Relaxed structures: Ibam SiS2(100) on Fm-3m HfO2(111)

2 cells of SiS2(100) on 9 of HfO2(111), with [011] along [10-1]; the film is strained by −2.5% and −3.3% in the plane and +1.9% along its normal. The learned potential PET-MAD placed the film on the substrate, for up to three pairs of terminations. DFT then relaxed up to 6 Å on each side of the interface, with the rest of the substrate held and the rest of the film rigid, and the same atoms of each slab alone.

The strained slab of Ibam SiS2(100) alone (56 S and 28 Si atoms), relaxed in r2SCAN+rVV10:
84
Lattice="10.6871 0 0 -5.3435 9.2553 0 0 0 33.6" pbc="T T F"
S 0.159 0.905 6.992
S 3.484 2.072 7
S 2.827 5.534 6.997
S 6.154 6.697 6.999
Si 1.819 1.489 8.173
Si 3.153 3.804 8.175
Si 4.488 6.118 8.175
Si -4.861 8.431 8.173
S 1.483 3.223 9.349
S 4.156 7.854 9.348
S 4.815 4.387 9.357
S -3.196 9.012 9.352
S 5.514 0.898 9.928
S 8.809 2.081 9.928
S -2.5 5.527 9.927
S 0.795 6.709 9.928
Si 7.161 1.49 11.123
Si -2.189 3.804 11.123
Si -0.853 6.118 11.123
Si 0.483 8.431 11.123
S 6.842 3.217 12.311
S -0.536 4.392 12.313
S -1.174 7.845 12.312
S 2.136 9.019 12.314
S 0.173 0.901 12.763
S 3.466 2.083 12.765
S 2.844 5.528 12.763
S 6.138 6.711 12.765
Si 1.818 1.492 13.959
Si 3.155 3.806 13.957
Si 4.49 6.12 13.959
Si -4.861 8.434 13.957
S 1.51 3.214 15.153
S 4.801 4.398 15.153
S 4.181 7.842 15.153
S -3.215 9.026 15.153
S 5.516 0.901 15.606
S 8.81 2.083 15.608
S -2.499 5.528 15.606
S 0.794 6.711 15.608
Si 7.161 1.492 16.802
Si -2.189 3.806 16.8
Si -0.854 6.12 16.802
Si 0.483 8.434 16.8
S 6.853 3.214 17.996
S -0.543 4.398 17.996
S -1.162 7.842 17.996
S 2.129 9.026 17.996
S 0.173 0.901 18.449
S 2.845 5.528 18.449
S 3.466 2.083 18.451
S 6.138 6.711 18.451
Si 1.818 1.492 19.645
Si 3.155 3.806 19.644
Si 4.49 6.12 19.645
Si -4.861 8.434 19.644
S 1.51 3.214 20.84
S 4.801 4.398 20.839
S 4.181 7.842 20.84
S -3.215 9.026 20.839
S 5.506 0.904 21.297
S 8.813 2.08 21.296
S -2.509 5.532 21.297
S 0.797 6.708 21.296
Si 7.16 1.491 22.484
Si -2.192 3.806 22.483
Si -0.856 6.119 22.484
Si 0.48 8.434 22.483
S 6.85 3.212 23.681
S -0.542 4.395 23.676
S -1.166 7.84 23.681
S 2.13 9.023 23.676
S 0.15 0.911 24.258
S 3.479 2.073 24.253
S 2.822 5.539 24.258
S 6.151 6.701 24.253
Si 1.816 1.49 25.431
Si 3.152 3.805 25.429
Si 4.488 6.117 25.431
Si -4.864 8.432 25.429
S 1.491 3.221 26.613
S 4.823 4.381 26.602
S 4.162 7.849 26.613
S -3.193 9.009 26.602
